Relaxed structures: C2/m BaBiO3(20-1) on P-3m1 PtS2(0001)

2 cells of BaBiO3(20-1) on 6 of PtS2(0001), with [1-12] along [1-100]; the film is strained by +0.4% and −0.1% in the plane and +0.0% along its normal. The learned potential PET-MAD placed the film on the substrate, for up to three pairs of terminations. DFT then relaxed up to 6 Å on each side of the interface, with the rest of the substrate held and the rest of the film rigid, and the same atoms of each slab alone.

The strained slab of C2/m BaBiO3(20-1) alone (20 Ba, 20 Bi and 60 O atoms), relaxed in r2SCAN+rVV10:
100
Lattice="0 6.1594 0 -10.6684 0 0 0 0 38.4" pbc="T T F"
Bi -8.83 0.895 6.876
O -5.601 3.364 7.841
O -10.536 0.345 7.889
Ba -0.45 3.854 8.05
O -7.596 5.846 7.982
Ba -4.96 0.763 8.057
O -2.529 2.242 8.064
O -8.622 2.57 8.079
O -2.674 5.364 8.282
Bi -7.066 3.872 9.101
Bi -1.712 0.759 9.194
O -5.837 5.308 10.102
O -0.579 2.26 10.18
Ba -3.57 3.796 10.277
Ba -8.832 0.789 10.442
O -8.633 4.22 10.428
O -6.391 2.345 10.456
O -0.837 5.514 10.53
O -3.335 1.006 10.572
Bi -5.282 0.696 11.681
Bi -10.632 3.8 11.716
O -7.274 0.459 12.776
O -9.815 1.936 12.767
O -1.94 3.539 12.776
O -4.481 5.016 12.767
Ba -1.715 0.729 12.896
Ba -7.049 3.809 12.896
O -4.467 2.069 13.346
O -9.802 5.149 13.346
Bi -8.842 0.69 14.184
Bi -3.508 3.769 14.184
O -7.886 2.394 15.023
O -2.551 5.474 15.023
Ba -5.304 0.647 15.474
Ba -10.638 3.727 15.474
O -10.411 0.926 15.589
O -2.536 2.522 15.6
O -5.077 4.006 15.589
O -7.87 5.601 15.6
Bi -1.747 0.659 16.698
Bi -7.081 3.739 16.698
O -3.751 0.401 17.8
O -6.293 1.878 17.791
O -9.086 3.481 17.8
O -0.959 4.957 17.791
Ba -8.861 0.671 17.921
Ba -3.527 3.75 17.921
O -0.945 2.01 18.37
O -6.279 5.09 18.37
Bi -5.32 0.631 19.209
Bi -10.654 3.711 19.209
O -4.363 2.336 20.047
O -9.697 5.415 20.047
Ba -1.782 0.589 20.498
Ba -7.116 3.668 20.498
O -6.889 0.868 20.613
O -9.682 2.463 20.624
O -1.554 3.947 20.613
O -4.348 5.543 20.624
Bi -8.893 0.6 21.722
Bi -3.559 3.68 21.722
O -0.229 0.342 22.825
O -2.771 1.819 22.815
O -5.563 3.422 22.825
O -8.105 4.899 22.815
Ba -5.339 0.612 22.945
Ba -0.005 3.692 22.945
O -8.091 1.952 23.394
O -2.757 5.031 23.394
Bi -1.798 0.573 24.233
Bi -7.132 3.652 24.233
O -0.841 2.277 25.071
O -6.175 5.357 25.071
Ba -8.928 0.53 25.522
Ba -3.593 3.61 25.522
O -3.366 0.809 25.637
O -6.159 2.404 25.648
O -8.701 3.889 25.637
O -0.825 5.484 25.648
Bi -5.356 0.577 26.729
Bi -0.047 3.6 26.744
O -7.427 0.5 27.844
O -2.067 3.479 27.776
O -9.991 1.795 27.931
Ba -7.163 3.662 27.917
O -4.672 4.977 28.112
Ba -1.707 0.418 28.183
O -4.777 2.057 28.302
O -9.814 4.933 28.468
Bi -8.898 0.513 29.307
Bi -3.614 3.529 29.255
O -8.112 2.504 30.143
O -2.642 2.006 30.221
O -2.649 5.048 30.217
Ba -0.334 3.338 30.381
Ba -4.78 0.444 30.465
O -7.408 5.489 30.476
O -10.407 0.687 30.606
O -5.245 3.483 30.837
Bi -7.159 3.705 31.528

The interface (20 Ba, 20 Bi, 60 O, 30 Pt and 60 S atoms), relaxed in r2SCAN+rVV10:
190
Lattice="0 6.1594 0 -10.6684 0 0 0 0 64" pbc="T T F"
S -8.894 1.02 7.09
S -5.338 1.02 7.09
S -1.782 1.02 7.09
S -7.116 4.1 7.09
S -3.56 4.1 7.09
S -0.004 4.1 7.09
Pt -8.894 3.072 8.326
Pt -5.338 3.072 8.326
Pt -1.782 3.072 8.326
Pt -7.116 6.152 8.326
Pt -3.56 6.152 8.326
Pt -0.004 6.152 8.326
S -7.116 2.048 9.539
S -3.56 2.048 9.539
S -0.004 2.048 9.539
S -8.895 5.128 9.539
S -5.338 5.128 9.539
S -1.782 5.128 9.539
S -8.89 1.027 12.173
S -5.334 1.027 12.173
S -1.778 1.027 12.173
S -7.112 4.106 12.173
S -3.556 4.106 12.173
S 0 4.106 12.173
Pt -7.112 0 13.398
Pt -3.556 0 13.398
Pt 0 0 13.398
Pt -8.89 3.08 13.398
Pt -5.334 3.08 13.398
Pt -1.778 3.08 13.398
S -7.112 2.053 14.623
S -3.556 2.053 14.623
S 0 2.053 14.623
S -8.89 5.133 14.623
S -5.334 5.133 14.623
S -1.778 5.133 14.623
S -8.89 1.027 17.266
S -5.334 1.027 17.266
S -1.778 1.027 17.266
S -7.112 4.106 17.266
S -3.556 4.106 17.266
S 0 4.106 17.266
Pt -7.112 0 18.491
Pt -3.556 0 18.491
Pt 0 0 18.491
Pt -8.89 3.08 18.491
Pt -5.334 3.08 18.491
Pt -1.778 3.08 18.491
S -7.112 2.053 19.717
S -3.556 2.053 19.717
S 0 2.053 19.717
S -8.89 5.133 19.717
S -5.334 5.133 19.717
S -1.778 5.133 19.717
S -8.89 1.027 22.36
S -5.334 1.027 22.36
S -1.778 1.027 22.36
S -7.112 4.106 22.36
S -3.556 4.106 22.36
S 0 4.106 22.36
Pt -7.112 0 23.585
Pt -3.556 0 23.585
Pt 0 0 23.585
Pt -8.89 3.08 23.585
Pt -5.334 3.08 23.585
Pt -1.778 3.08 23.585
S -7.112 2.053 24.81
S -3.556 2.053 24.81
S 0 2.053 24.81
S -8.89 5.133 24.81
S -5.334 5.133 24.81
S -1.778 5.133 24.81
S -8.876 1.033 27.408
S -5.306 1.03 27.443
S -1.802 1.047 27.441
S -7.101 4.116 27.421
S -0.009 4.097 27.419
S -3.543 4.135 27.456
Pt -7.097 0.006 28.642
Pt -0.004 0.005 28.613
Pt -8.884 3.083 28.63
Pt -5.319 3.095 28.647
Pt -3.549 0.014 28.693
Pt -1.78 3.094 28.671
S -0.001 2.036 29.869
S -7.091 2.056 29.866
S -3.559 2.079 29.924
S -5.33 5.132 29.914
S -1.752 5.149 29.915
S -8.896 5.16 29.85
Bi -8.8 3.137 32.345
Ba -4.738 3.166 33.267
O -7.335 4.242 33.271
Ba -0.28 0.149 33.382
O -8.447 1.42 33.425
O -2.253 1.83 33.353
O -5.199 0.579 33.517
O -10.309 3.666 33.732
O -2.461 4.791 33.731
Bi -6.944 0.031 34.443
Bi -1.575 3.217 34.664
Ba -3.509 0.137 35.627
O -0.776 1.49 35.73
O -5.987 4.542 35.729
O -3.447 2.889 35.777
O -8.896 5.938 35.775
Ba -8.589 3.168 35.871
O -6.207 1.562 36.19
O -0.881 4.509 36.223
Bi -10.476 0.085 37.093
Bi -5.132 3.166 37.079
O -9.522 1.776 37.923
O -4.188 4.856 37.923
Ba -6.94 0.029 38.375
Ba -1.606 3.109 38.375
O -1.379 0.308 38.49
O -4.172 1.903 38.501
O -6.713 3.388 38.49
O -9.506 4.983 38.501
Bi -3.383 0.041 39.599
Bi -8.718 3.121 39.599
O -7.929 1.26 40.692
O -0.053 2.862 40.701
O -2.595 4.339 40.692
O -5.388 5.942 40.701
Ba -10.497 0.053 40.822
Ba -5.163 3.132 40.822
O -2.581 1.392 41.271
O -7.915 4.472 41.271
Bi -6.956 0.013 42.11
Bi -1.622 3.093 42.11
O -5.999 1.718 42.948
O -0.665 4.798 42.948
Ba -8.752 3.051 43.399
Ba -3.418 6.13 43.399
O -8.525 0.25 43.514
O -0.649 1.845 43.525
O -3.191 3.329 43.514
O -5.984 4.925 43.525
Bi -5.195 3.062 44.623
Bi -10.529 6.142 44.623
O -4.407 1.201 45.716
O -7.199 2.804 45.725
O -9.741 4.281 45.716
O -1.865 5.884 45.725
Ba -1.641 3.074 45.846
Ba -6.975 6.153 45.846
O -9.727 1.334 46.295
O -4.393 4.414 46.295
Bi -8.768 3.034 47.134
Bi -3.434 6.114 47.134
O -2.477 1.659 47.972
O -7.811 4.739 47.972
Ba -5.23 2.992 48.423
Ba -10.564 6.072 48.423
O -5.003 0.191 48.538
O -7.795 1.786 48.549
O -10.337 3.271 48.538
O -2.461 4.866 48.549
Bi -1.673 3.004 49.647
Bi -7.007 6.083 49.647
O -0.884 1.143 50.74
O -3.677 2.745 50.75
O -6.219 4.222 50.74
O -9.011 5.825 50.75
Ba -8.787 3.015 50.87
Ba -3.453 6.095 50.87
O -6.205 1.275 51.319
O -0.871 4.355 51.319
Bi -5.235 2.953 52.116
Bi -10.597 6.036 52.168
O -9.594 1.536 53.039
O -4.291 4.775 53.03
Ba -7.19 5.942 53.342
O -4.092 1.646 53.369
O -1.604 0.122 53.477
O -6.678 3.151 53.545
Ba -1.592 2.985 53.646
O -9.674 4.725 53.556
Bi -3.532 6.092 54.546
Bi -8.845 2.82 54.882
O -5.51 0.042 55.47
O -2.81 4.484 55.548
O -0.018 2.652 55.739
Ba -4.91 2.956 55.706
O -8.368 0.655 55.771
O -2.769 1.324 55.804
Ba -0.381 0.021 55.9
O -7.326 4.018 56.518
Bi -6.961 5.947 57

The strained slab of C2/m BaBiO3(20-1) alone (20 Ba, 20 Bi and 60 O atoms), relaxed in r2SCAN+rVV10:
100
Lattice="0 6.1594 0 -10.6684 0 0 0 0 38.4" pbc="T T F"
Bi -8.778 3.271 6.821
O -8.404 5.193 7.329
O -2.326 1.761 8.011
Ba -4.726 3.067 7.961
Ba -0.157 0.108 8.13
O -5.056 0.399 8.098
O -7.388 2.394 8.06
O -10.24 3.029 8.325
O -2.266 4.761 8.28
Bi -6.893 0.248 8.957
Bi -1.549 3.141 9.261
Ba -3.473 0.092 10.193
O -6.069 4.497 10.247
O -9.038 6.096 10.279
O -0.968 1.43 10.434
O -3.458 2.97 10.357
Ba -8.568 3.286 10.474
O -6.146 1.528 10.767
O -0.748 4.442 10.767
Bi -10.499 0.12 11.701
Bi -5.148 3.197 11.654
O -9.539 1.802 12.502
O -4.204 4.882 12.502
Ba -6.957 0.055 12.954
Ba -1.623 3.135 12.954
O -1.396 0.334 13.069
O -4.189 1.929 13.079
O -6.73 3.413 13.069
O -9.523 5.009 13.079
Bi -3.4 0.067 14.178
Bi -8.734 3.146 14.178
O -7.946 1.285 15.271
O -0.07 2.888 15.28
O -2.612 4.365 15.271
O -5.404 5.968 15.28
Ba -10.514 0.078 15.4
Ba -5.18 3.158 15.4
O -2.598 1.418 15.85
O -7.932 4.498 15.85
Bi -6.973 0.039 16.689
Bi -1.639 3.118 16.689
O -6.016 1.743 17.526
O -0.682 4.823 17.526
Ba -8.769 3.076 17.978
Ba -3.434 6.156 17.978
O -8.542 0.275 18.093
O -0.666 1.871 18.104
O -3.207 3.355 18.093
O -6 4.95 18.104
Bi -10.546 0.008 19.202
Bi -5.212 3.088 19.202
O -4.423 1.227 20.295
O -7.216 2.829 20.304
O -9.758 4.306 20.295
O -1.882 5.909 20.304
Ba -6.992 0.02 20.425
Ba -1.657 3.099 20.425
O -9.744 1.359 20.874
O -4.41 4.439 20.874
Bi -8.785 3.06 21.713
Bi -3.451 6.139 21.713
O -2.494 1.685 22.551
O -7.828 4.764 22.551
Ba -5.246 3.018 23.002
Ba -10.581 6.097 23.002
O -5.019 0.217 23.117
O -7.812 1.812 23.128
O -10.353 3.296 23.117
O -2.478 4.892 23.128
Bi -1.69 3.029 24.226
Bi -7.024 6.109 24.226
O -0.901 1.168 25.319
O -3.694 2.771 25.329
O -6.235 4.248 25.319
O -9.028 5.851 25.329
Ba -8.803 3.041 25.449
Ba -3.469 6.12 25.449
O -6.221 1.301 25.898
O -0.887 4.381 25.898
Bi -5.251 2.978 26.695
Bi -10.613 6.061 26.747
O -9.61 1.562 27.618
O -4.308 4.801 27.609
O -4.109 1.671 27.948
Ba -7.207 5.967 27.921
O -1.621 0.147 28.055
O -6.695 3.176 28.124
O -9.691 4.751 28.135
Ba -1.609 3.011 28.225
Bi -3.548 6.118 29.125
Bi -8.861 2.845 29.461
O -5.526 0.068 30.049
O -2.827 4.51 30.127
O -8.384 0.68 30.35
O -0.035 2.678 30.318
Ba -4.927 2.982 30.284
O -2.786 1.35 30.383
Ba -0.398 0.047 30.479
O -7.343 4.043 31.097
Bi -6.978 5.973 31.579
